Relaxed point defects in InGaO2 (R-3m)

Each is one defect in a periodic cell, named by the atoms that it adds and removes. Nearby atoms may have rearranged, and its site needn't be the most stable one. Unless it was free, the lattice is the bulk crystal's, which may come from another functional.

One interstitial He atom (Ga13HeIn13O26), relaxed in r2SCAN with the lattice free:
53
Lattice="-4.5006 -4.3307 6.557 -6.0008 1.7323 -6.557 1.5002 -6.063 -6.557" pbc="T T T"
O -4.501 -4.257 -10.796
Ga -6.013 -5.191 -9.796
Ga -2.989 -5.189 -9.796
Ga -4.5 -2.592 -9.816
O -4.501 -6.063 -8.822
O -6.015 -3.456 -8.79
O -2.988 -3.458 -8.789
In -4.445 -0.902 -6.607
In -4.501 -6.063 -6.527
In -1.482 -6.08 -6.531
In -7.489 -6.035 -6.528
In -2.982 -3.489 -6.528
In -5.995 -3.44 -6.531
He -6.001 0 -5.045
O -6.006 -8.66 -4.267
O -7.489 -6.054 -4.269
O -4.501 -6.063 -4.266
O -1.499 -6.069 -4.267
O -5.996 -3.461 -4.267
O -2.998 -3.48 -4.269
O -0.007 -3.46 -4.273
O -7.564 -0.903 -4.239
O -4.437 -0.903 -4.239
Ga -6 -6.925 -3.252
Ga -3.004 -6.931 -3.252
Ga -7.495 -4.328 -3.267
Ga -4.497 -4.333 -3.252
Ga -1.501 -4.338 -3.267
Ga -2.995 -1.737 -3.259
Ga -6 -1.746 -3.239
O -9 -5.2 -2.269
O -1.503 -2.598 -2.269
O -4.503 -7.794 -2.246
O -1.512 -7.788 -2.232
O -5.999 -5.196 -2.246
O -3 -5.199 -2.246
O -7.501 -2.615 -2.233
O -4.501 -2.612 -2.232
O -2.986 0.008 -2.233
In -2.997 -10.327 -0.05
In -4.5 -7.784 0.022
In -5.992 -5.203 0.022
In -3.01 -5.202 0.022
In -7.525 -2.605 0.026
In -4.531 -2.602 0.029
In -1.56 -2.629 -0.05
O -5.994 -5.193 2.284
O -3.001 -5.205 2.284
O -4.515 -2.593 2.288
Ga -4.501 -6.063 3.273
Ga -6.007 -3.46 3.29
Ga -3.007 -3.467 3.298
O -4.499 -4.328 4.288

One interstitial H atom (Ga16HIn16O32), relaxed in r2SCAN with the lattice free:
65
Lattice="-6.0015 -3.4649 -6.6017 -0.0125 -6.909 6.6021 -5.9896 3.4437 6.6021" pbc="T T T"
O -6.018 -3.471 -4.275
Ga -6.01 -6.929 -3.279
Ga -4.506 -4.326 -3.278
Ga -5.99 -1.735 -3.269
Ga -7.456 -4.369 -3.174
Ga -9.004 -1.688 -3.174
O -4.493 -2.597 -2.276
O -5.987 -5.211 -2.235
O -7.499 -2.607 -2.232
In -4.518 -7.787 0.015
In -6.008 -5.208 0.039
In -3.011 -5.189 0.006
In -7.506 -2.61 0.048
In -4.519 -2.62 0.025
In -1.509 -2.592 0.024
In -9.007 -0.015 0.039
In -6.021 -0.019 0.025
In -9.011 -5.203 0.059
In -10.504 -2.618 0.059
H -2.022 0.556 1.802
O -2.782 0.117 2.223
O -7.519 -7.801 2.327
O -4.519 -7.788 2.287
O -9.007 -5.207 2.32
O -6.017 -5.192 2.299
O -3.012 -5.179 2.28
O -10.506 -2.612 2.32
O -7.506 -2.611 2.321
O -4.511 -2.563 2.324
O -1.503 -2.58 2.325
O -8.997 -0.03 2.299
O -5.967 -0.04 2.324
Ga -10.511 -6.064 3.323
Ga -7.505 -6.064 3.324
Ga -4.519 -6.047 3.275
Ga -9.009 -3.478 3.333
Ga -6.02 -3.487 3.327
Ga -3.01 -3.459 3.298
Ga -7.522 -0.885 3.327
Ga -8.989 1.694 3.275
Ga -5.993 1.707 3.298
Ga -4.605 -0.936 3.443
O -3.009 -6.916 4.247
O -6 -6.917 4.327
O -10.511 -4.345 4.335
O -7.509 -4.344 4.336
O -4.505 -4.326 4.314
O -1.519 -4.326 4.316
O -9.009 -1.746 4.336
O -3.024 -1.691 4.305
O -7.491 0.846 4.314
O -4.468 0.812 4.305
O -9.011 -6.904 4.367
O -6.054 -1.772 4.377
In -3.089 -6.962 6.375
In -7.504 -4.337 6.609
In -4.504 -4.335 6.626
In -1.516 -4.321 6.584
In -5.993 3.432 6.584
In -6.011 -1.747 6.653
O -7.495 -4.343 8.883
O -4.491 -4.336 8.927
O -5.999 -1.74 8.905
Ga -7.494 -2.604 9.877
O -6.01 -3.477 10.918

One interstitial N atom (Ga16In16NO32, net moment 1 μB), relaxed in r2SCAN with the lattice free:
65
Lattice="-6.0224 -3.477 -6.5242 0 -6.954 6.5242 -6.0224 3.477 6.5242" pbc="T T T"
O -6.02 -3.476 -4.275
Ga -7.527 -4.346 -3.247
Ga -9.031 -1.74 -3.247
O -6.023 -5.214 -2.259
O -7.504 -2.596 -2.269
O -4.508 -2.611 -2.26
In -6.021 -10.358 -0.003
In -7.463 -7.861 -0.003
In -5.957 -5.252 -0.004
N -9.031 -3.477 -0.01
In -4.45 -2.644 -0.003
In -1.567 -2.644 -0.003
In -7.252 -2.45 -0.012
In -3.009 0 0.006
O -7.524 -7.824 2.249
O -9.031 -5.245 2.246
O -6.012 -5.221 2.247
O -10.562 -2.594 2.246
O -7.5 -2.594 2.246
O -4.513 -2.609 2.249
O -1.504 -2.609 2.249
O -9.031 0.009 2.247
O -6.02 0.001 2.249
O -4.512 -7.822 2.263
O -3.009 -5.219 2.263
O -3.009 0 2.262
Ga -9.031 -3.477 3.195
Ga -6.017 -8.691 3.252
Ga -7.526 -6.084 3.252
Ga -4.513 -6.086 3.261
Ga -6.021 -3.477 3.252
Ga -3.009 -3.481 3.252
Ga -10.536 -0.871 3.252
Ga -7.526 -0.871 3.252
Ga -4.513 -0.869 3.277
O -10.534 -4.345 4.237
O -7.529 -4.345 4.237
O -9.031 -1.742 4.237
O -9.031 -6.958 4.265
O -3.009 -6.954 4.28
O -6.019 -6.948 4.265
O -4.52 -4.351 4.265
O -1.498 -4.351 4.265
O -3.009 -1.763 4.255
O -6.017 -1.737 4.265
O -7.532 0.866 4.265
O -4.535 0.881 4.255
In -9.031 -6.881 6.521
In -6.019 -6.881 6.521
In -4.577 -4.384 6.521
In -10.499 -4.325 6.506
In -7.563 -4.325 6.506
In -3.009 -2.055 6.512
In -9.031 -1.782 6.506
In -6.083 -1.775 6.521
In -4.788 1.027 6.512
O -7.528 -4.345 8.787
O -4.516 -4.347 8.773
O -6.028 -1.744 8.771
Ga -9.031 -5.214 9.785
Ga -6.023 -5.214 9.776
Ga -7.527 -2.609 9.785
Ga -4.514 -2.607 9.776
Ga -6.018 0 9.776
O -6.021 -3.471 10.789
